Relaxed crystal structures

In6SnBr8 (R-3), relaxed in r2SCAN+rVV10:
{"group": "R-3", "cell": {"a": 9.854, "c": 18.623}, "sites": [["In", "18f", 0.0204, 0.403, 0.9215], ["Sn", "3a", 0, 0, 0], ["Br", "6c", 0, 0, 0.3034], ["Br", "18f", 0.0083, 0.7583, 0.9102]]}
